Relaxed structures from a DFT study of gaseous OtBu; name: tert-butoxyl radical

They can include metastable forms and fragments. An ion may have rearranged or come apart. Learned potentials proposed many of the starting structures.

The neutral form of the molecule with SMILES CC(C)(C)[O] (4 C, 9 H and 1 O atoms, doublet), relaxed in ωB97X-D3(BJ):
14
pbc="F F F"
C -1.381 -0.216 -0.414
C 0.12 0.158 -0.334
C 0.97 -1.1 -0.106
C 0.35 1.208 0.762
O 0.375 0.698 -1.587
H -1.683 -0.658 0.548
H -1.555 -0.948 -1.215
H -1.992 0.678 -0.605
H 2.04 -0.84 -0.112
H 0.787 -1.834 -0.904
H 0.734 -1.562 0.866
H -0.271 2.097 0.574
H 0.099 0.801 1.754
H 1.406 1.518 0.774

The cation of the molecule with SMILES CC(C)(C)[O] (4 C, 9 H and 1 O atoms, charge +1, singlet), relaxed in ωB97X-D3(BJ):
14
pbc="F F F"
C -1.277 -0.309 -0.24
C 0.2 -0.384 -0.139
C 0.952 -1.583 -0.557
C 0.305 1.837 0.77
O 0.893 0.575 0.315
H -1.704 -0.21 0.774
H -1.688 -1.207 -0.717
H -1.578 0.587 -0.807
H 2.028 -1.479 -0.374
H 0.754 -1.756 -1.63
H 0.543 -2.46 -0.026
H -0.169 2.336 -0.085
H -0.414 1.633 1.574
H 1.154 2.421 1.142

The anion of the molecule with SMILES CC(C)(C)[O] (4 C, 9 H and 1 O atoms, charge -1, singlet), relaxed in ωB97X-D3(BJ):
14
pbc="F F F"
C 1.425 -0.292 -0.007
C -0.052 -0.097 0.462
C -0.449 1.377 0.135
C -0.942 -1.022 -0.428
O -0.2 -0.376 1.775
H 2.077 0.367 0.592
H 1.588 -0.074 -1.083
H 1.728 -1.334 0.194
H -0.342 1.645 -0.936
H 0.181 2.056 0.736
H -1.498 1.538 0.439
H -1.998 -0.89 -0.131
H -0.669 -2.073 -0.232
H -0.849 -0.825 -1.516
